Relaxed surfaces of C5H4 (I-42m)

Miller indices refer to the conventional cell with roughly a = 12.4 Å, c = 3.6 Å. A slab's termination, or an adsorbate's site, needn't be the most stable one. Unless it was free, the lattice is the bulk crystal's, which may come from another functional.

A (100) slab (50 C and 40 H atoms), relaxed in r2SCAN+rVV10:
90
Lattice="3.641 0 0 0 12.2525 0 0 0 27.5593" pbc="T T F"
H 0.603 0.63 6.492
H 3.038 11.623 6.492
C 0 0 7.152
H 2.163 1.532 7.395
H 1.478 10.72 7.395
C 2.753 0.873 8.035
C 0.888 11.38 8.035
H 0.564 2.413 8.281
H 3.077 9.84 8.281
C 1.821 0 8.902
C 3.618 1.76 8.934
C 0.023 10.492 8.934
H 2.163 3.3 9.162
H 1.478 8.952 9.162
C 0.917 0.895 9.799
C 2.753 2.66 9.821
C 0.888 9.593 9.821
C 2.724 11.357 9.799
H 0.603 4.206 10.067
H 3.038 8.047 10.067
C 0 0 10.694
C 1.821 1.792 10.694
C 0 3.544 10.695
C 0 8.709 10.695
C 1.821 10.46 10.694
H 3.035 4.204 11.323
H 0.606 8.048 11.323
C 2.724 0.895 11.588
C 0.888 2.659 11.567
C 2.753 9.593 11.567
C 0.917 11.358 11.588
H 1.482 3.296 12.226
H 2.159 8.956 12.226
C 1.821 0 12.486
C 0.023 1.759 12.453
C 3.618 10.493 12.453
H 1.214 5.5 12.66
H 2.427 6.753 12.66
H 3.073 2.41 13.105
H 0.568 9.842 13.105
C 1.821 6.126 13.322
C 0.888 0.872 13.353
C 2.753 11.38 13.353
H 3.303 4.595 13.568
H 0.338 7.657 13.568
H 1.482 1.531 13.991
H 2.159 10.721 13.991
C 0 0 14.237
C 2.708 5.254 14.207
C 0.933 6.999 14.207
H 1.252 3.716 14.454
H 2.389 8.537 14.454
H 3.035 0.627 14.899
H 0.606 11.626 14.899
C 1.843 4.367 15.106
C 0 6.126 15.074
C 1.798 7.885 15.106
H 3.303 2.83 15.333
H 0.338 9.423 15.333
C 2.708 3.467 15.993
C 0.903 5.232 15.971
C 2.738 7.021 15.971
C 0.933 8.785 15.993
H 1.214 1.922 16.236
H 2.427 10.33 16.236
C 1.82 2.582 16.864
C 0 4.334 16.866
C 1.821 6.126 16.866
C 0 7.919 16.866
C 1.821 9.67 16.864
H 2.424 1.92 17.493
H 1.217 10.332 17.493
C 0.933 3.466 17.738
C 2.708 8.786 17.738
C 2.737 5.231 17.76
C 0.904 7.021 17.76
H 0.342 2.826 18.397
H 3.299 9.426 18.397
C 1.797 4.366 18.625
C 1.844 7.886 18.625
C 0 6.126 18.657
H 2.385 3.714 19.278
H 1.256 8.539 19.278
C 0.933 5.254 19.524
C 2.708 6.999 19.524
H 0.342 4.594 20.164
H 3.299 7.659 20.164
C 1.821 6.126 20.407
H 2.424 5.496 21.067
H 1.217 6.756 21.067

A (110) slab (50 C and 40 H atoms), relaxed in r2SCAN+rVV10:
90
Lattice="3.641 0 0 1.8205 8.6638 0 0 0 28.518" pbc="T T F"
H 3.076 0 6.512
H 1.479 1.249 6.508
H 3.037 2.529 6.508
H 4.858 6.135 6.508
H 3.3 7.415 6.508
C 0.023 0 7.435
C 0.888 1.263 7.426
C 3.641 2.505 7.42
H 4.248 3.416 7.397
H 2.427 5.248 7.397
C 1.821 6.159 7.42
C 2.708 7.401 7.426
C 2.724 0 8.658
C 1.82 1.266 8.657
C 2.753 2.496 8.662
H 2.158 3.413 8.677
H 3.979 5.251 8.677
C 4.574 6.168 8.662
C 3.641 7.397 8.657
C 0 0 9.924
C 0.917 1.265 9.924
C 3.618 2.487 9.925
H 4.21 3.408 9.925
H 2.389 5.256 9.925
C 1.798 6.176 9.925
C 2.738 7.399 9.924
C 2.724 0 11.19
C 1.82 1.267 11.192
C 2.753 2.497 11.188
H 2.158 3.414 11.174
H 3.979 5.25 11.174
C 4.574 6.167 11.188
C 3.641 7.397 11.192
C 0.023 0 12.413
C 0.888 1.263 12.422
C 3.641 2.506 12.431
C 1.82 6.158 12.431
C 2.708 7.401 12.422
H 4.248 3.417 12.457
H 2.427 5.247 12.457
H 3.072 0 13.333
H 1.483 1.248 13.339
H 3.034 2.531 13.342
H 4.855 6.132 13.342
H 3.303 7.416 13.339
H 1.251 0 15.185
H 3.303 1.248 15.179
H 1.214 2.531 15.176
H 3.034 6.132 15.176
H 5.124 7.416 15.179
C 1.843 0 16.105
C 2.708 1.263 16.096
C 1.82 2.506 16.087
H 2.427 3.417 16.061
H 4.248 5.247 16.061
C 3.641 6.158 16.087
C 4.529 7.401 16.096
C 0.903 0 17.328
C 3.641 1.267 17.326
C 0.933 2.497 17.33
H 3.979 3.414 17.344
H 2.158 5.25 17.344
C 2.753 6.167 17.33
C 1.82 7.397 17.326
C 1.82 0 18.594
C 2.738 1.265 18.594
C 1.798 2.487 18.593
H 2.389 3.408 18.593
H 4.21 5.256 18.593
C 3.618 6.176 18.593
C 4.558 7.399 18.594
H 3.979 3.413 19.841
H 2.158 5.251 19.841
C 0.904 0 19.86
C 3.641 1.266 19.861
C 0.933 2.496 19.856
C 2.753 6.168 19.856
C 1.82 7.397 19.861
C 1.844 0 21.083
C 2.708 1.263 21.092
C 1.821 2.505 21.098
H 2.427 3.416 21.121
H 4.248 5.248 21.121
C 3.641 6.159 21.098
C 4.529 7.401 21.092
H 1.255 0 22.006
H 3.3 1.249 22.01
H 1.217 2.529 22.01
H 3.037 6.135 22.01
H 5.12 7.415 22.01

A (310) slab (75 C and 60 H atoms), relaxed in r2SCAN+rVV10:
135
Lattice="3.641 0 0 1.8205 19.3729 0 0 0 29.1464" pbc="T T F"
H 3.038 0.756 6.49
H 0.603 1.952 6.889
H 3.299 18.988 7.06
C 3.641 1.145 7.315
H 4.898 17.872 7.622
C 0.888 0.038 7.876
H 2.163 2.522 8.031
H 3.298 16.752 8.176
C 2.753 1.693 8.429
C 1.844 18.284 8.448
H 4.859 15.607 8.747
C 1.821 0.591 8.975
C 2.708 17.15 9.004
H 0.564 3.076 9.15
C 4.545 18.831 9.542
C 3.618 2.25 9.563
C 1.821 16.036 9.553
H 2.427 15.211 9.94
C 0.917 1.156 10.109
C 3.641 17.697 10.106
H 2.163 3.639 10.267
H 3.038 12.356 10.386
C 3.641 0.023 10.674
C 2.754 2.822 10.69
C 4.574 16.598 10.66
H 4.247 13.548 10.785
H 1.478 11.213 10.959
H 3.98 15.785 11.083
C 1.821 1.723 11.242
C 3.641 12.744 11.212
C 2.738 18.264 11.239
H 0.603 4.211 11.412
H 3.077 10.097 11.522
C 2.724 0.588 11.806
C 3.641 3.384 11.798
C 4.528 11.636 11.775
C 1.798 17.17 11.785
H 2.158 14.119 11.929
H 1.477 8.977 12.077
H 2.389 16.346 12.197
C 0.888 2.268 12.345
C 3.664 10.51 12.347
C 2.753 13.292 12.326
C 3.641 18.828 12.374
H 3.035 3.811 12.603
H 3.038 7.832 12.648
C 3.664 1.134 12.9
C 0.887 9.376 12.905
C 1.82 12.19 12.873
C 4.574 17.726 12.92
H 4.209 14.673 13.048
H 1.483 2.664 13.172
H 3.979 16.899 13.316
C 2.724 11.057 13.441
C 0.888 0.008 13.472
C 3.641 8.261 13.454
C 3.618 13.849 13.46
H 3.073 1.545 13.725
H 4.247 7.436 13.841
C 1.82 9.923 14.007
C 4.557 12.755 14.007
C 1.821 18.273 14.035
H 2.158 15.236 14.162
H 1.482 0.43 14.287
H 1.214 4.59 14.285
H 2.427 17.469 14.464
C 2.753 8.825 14.561
C 3.641 11.624 14.573
C 2.753 14.422 14.586
H 2.427 5.779 14.683
H 3.303 3.445 14.86
H 4.855 18.657 14.861
H 2.158 8.012 14.985
C 1.821 4.975 15.111
C 4.557 10.492 15.139
C 1.82 13.324 15.14
H 4.247 15.811 15.306
H 1.252 2.33 15.422
C 2.708 3.867 15.674
C 3.618 9.398 15.686
C 2.724 12.19 15.705
C 3.641 14.986 15.693
H 3.979 6.348 15.831
H 3.303 1.211 15.974
H 4.209 8.575 16.099
C 1.844 2.741 16.246
C 0.933 5.521 16.227
C 4.528 13.871 16.242
C 1.82 11.058 16.273
H 1.215 0.064 16.543
H 3.038 15.415 16.498
C 2.709 1.606 16.802
C 3.641 4.419 16.773
C 2.753 9.956 16.82
C 3.664 12.737 16.799
H 2.389 6.901 16.949
H 1.477 14.27 17.07
H 2.158 9.129 17.217
C 1.821 0.491 17.348
C 0.904 3.286 17.34
C 1.798 6.077 17.361
C 4.528 11.611 17.372
H 3.077 13.15 17.624
H 4.244 19.037 17.734
C 3.641 2.151 17.905
C 2.738 4.983 17.907
C 3.641 10.504 17.934
H 3.98 7.463 18.063
H 1.478 12.035 18.187
H 4.247 9.699 18.361
C 0.933 1.052 18.457
C 1.821 3.851 18.472
C 0.933 6.649 18.487
H 3.038 10.891 18.76
H 0.343 0.236 18.879
C 2.737 2.719 19.037
C 3.641 5.551 19.04
H 2.427 8.036 19.206
C 1.797 1.624 19.584
C 0.904 4.416 19.604
C 1.821 7.212 19.594
H 2.384 0.798 19.996
C 2.708 6.097 20.142
C 3.641 3.284 20.172
H 1.218 7.64 20.399
C 0.933 2.181 20.718
C 1.844 4.963 20.699
H 3.298 6.496 20.97
H 0.343 1.353 21.116
C 2.709 3.837 21.27
H 1.257 5.376 21.525
C 1.821 2.729 21.831
H 3.299 4.26 22.086
H 2.423 1.923 22.257
H 1.218 3.119 22.656

A (210) slab (100 C and 80 H atoms), relaxed in r2SCAN+rVV10:
180
Lattice="3.641 0 0 0 27.3974 0 0 0 29.324" pbc="T T F"
H 3.038 1.346 6.492
H 1.478 0.136 6.895
H 0.603 2.474 7.056
H 3.078 26.35 7.293
C 0 1.615 7.364
H 1.478 25.162 7.684
C 0.888 0.44 7.762
H 3.039 23.949 8.087
C 0.024 26.642 8.169
H 2.163 2.877 8.267
C 2.753 2.001 8.544
C 0.888 25.44 8.56
C 1.821 0.833 8.928
C 0 24.259 8.946
H 0.606 23.389 9.213
H 1.217 20.512 9.257
C 2.724 27.028 9.33
H 0.564 3.268 9.453
C 3.618 2.392 9.745
H 3.298 19.299 9.662
C 1.821 25.826 9.728
H 2.426 21.636 9.82
C 0.917 1.231 10.131
H 1.256 18.116 10.061
C 1.82 20.779 10.13
C 2.753 24.66 10.121
H 2.159 23.795 10.425
C 0 0.031 10.53
H 3.298 16.929 10.452
C 2.708 19.603 10.53
H 2.164 3.667 10.638
C 2.754 2.799 10.941
H 1.218 15.716 10.855
C 1.844 18.408 10.937
C 0.917 26.228 10.93
H 0.338 22.038 11.034
C 1.821 1.633 11.333
C 2.708 17.207 11.328
C 0.932 21.164 11.31
C 3.618 25.068 11.316
H 0.568 24.194 11.607
C 2.724 0.43 11.731
C 1.82 16.026 11.714
C 0 19.996 11.695
H 0.603 4.072 11.853
H 3.038 12.261 11.985
H 2.426 15.155 11.98
C 0 3.198 12.118
C 0.903 18.795 12.098
C 1.821 26.626 12.133
H 2.388 22.429 12.22
H 1.477 11.048 12.39
C 0.888 2.017 12.501
H 0.606 13.384 12.549
C 0 17.592 12.496
C 1.797 21.555 12.511
C 2.753 25.458 12.517
H 3.077 9.864 12.789
H 2.159 24.583 12.793
C 0.023 0.815 12.891
C 0 12.527 12.858
C 0.932 16.427 12.889
C 2.737 20.395 12.898
H 3.035 3.507 12.976
H 1.477 8.676 13.18
H 0.338 15.561 13.193
C 0.887 11.351 13.257
C 1.82 19.195 13.298
C 0.888 27.017 13.298
H 1.483 2.291 13.377
H 0.338 22.828 13.402
H 3.038 7.462 13.583
C 0.023 10.155 13.665
C 2.737 17.995 13.698
C 0.932 21.963 13.707
C 0 25.841 13.699
H 3.073 1.105 13.765
H 2.159 13.786 13.763
C 2.753 12.912 14.038
H 0.606 24.984 14.009
C 0.887 8.954 14.056
C 1.797 16.835 14.084
C 0 20.798 14.1
H 1.482 27.32 14.164
C 0 7.773 14.442
C 1.82 11.743 14.423
H 2.388 15.961 14.376
C 0.903 19.595 14.499
H 2.426 23.236 14.616
H 3.035 26.105 14.571
H 0.606 6.901 14.708
H 1.214 4.033 14.753
C 2.724 10.542 14.825
H 0.568 14.177 14.948
C 0 18.394 14.901
C 1.82 22.364 14.882
H 3.303 2.817 15.16
C 1.82 9.339 15.224
C 3.618 13.302 15.24
H 2.427 5.153 15.315
C 0.932 17.226 15.286
C 2.708 21.183 15.268
H 1.252 1.634 15.559
C 1.821 4.296 15.625
C 2.753 8.174 15.617
C 0.917 12.142 15.626
H 0.338 16.351 15.561
C 1.844 19.982 15.659
H 1.217 22.675 15.741
H 3.303 0.449 15.947
H 2.158 7.309 15.922
C 2.708 3.12 16.026
C 0 10.942 16.026
H 2.159 14.576 16.131
C 2.708 18.786 16.067
H 3.298 21.461 16.144
H 1.215 26.63 16.348
C 1.844 1.924 16.433
C 0.917 9.742 16.426
C 2.753 13.71 16.435
H 0.338 5.554 16.531
C 1.82 17.61 16.466
H 1.256 20.273 16.535
C 2.709 0.723 16.823
C 0.933 4.68 16.807
C 3.618 8.582 16.813
C 1.82 12.545 16.828
H 2.426 16.753 16.775
H 3.298 19.089 16.934
H 0.568 7.708 17.104
C 0 3.511 17.191
C 2.724 11.343 17.226
C 1.821 26.939 17.206
H 0.606 14.982 17.344
H 1.218 17.876 17.339
H 2.424 26.066 17.471
C 0.904 2.31 17.593
C 1.82 10.141 17.629
C 0 14.111 17.61
H 2.389 5.944 17.717
C 0 1.107 17.991
C 1.798 5.07 18.008
C 2.753 8.973 18.014
C 0.887 12.93 17.996
H 2.159 8.099 18.29
C 2.738 3.91 18.394
C 0.023 11.729 18.387
C 0.933 27.338 18.383
H 3.038 14.421 18.469
H 0.343 26.47 18.686
C 1.821 2.709 18.794
C 0.888 10.534 18.794
H 0.338 6.342 18.899
H 1.477 13.208 18.872
C 2.737 1.508 19.193
C 0.933 5.477 19.203
C 0 9.358 19.194
H 3.077 12.021 19.263
H 0.606 8.502 19.504
C 1.797 0.348 19.579
C 0 4.312 19.596
H 1.477 10.838 19.662
H 2.384 26.869 19.871
C 0.904 3.109 19.994
H 2.427 6.749 20.111
H 3.038 9.626 20.067
C 0 1.907 20.396
C 1.821 5.878 20.378
C 0.933 0.739 20.78
C 2.708 4.697 20.764
H 0.343 27.26 21.057
C 1.844 3.496 21.155
H 1.218 6.188 21.237
C 2.709 2.3 21.562
H 3.298 4.975 21.64
C 1.821 1.124 21.96
H 1.257 3.787 22.031
H 2.423 0.266 22.268
H 3.298 2.603 22.429
H 1.218 1.393 22.832
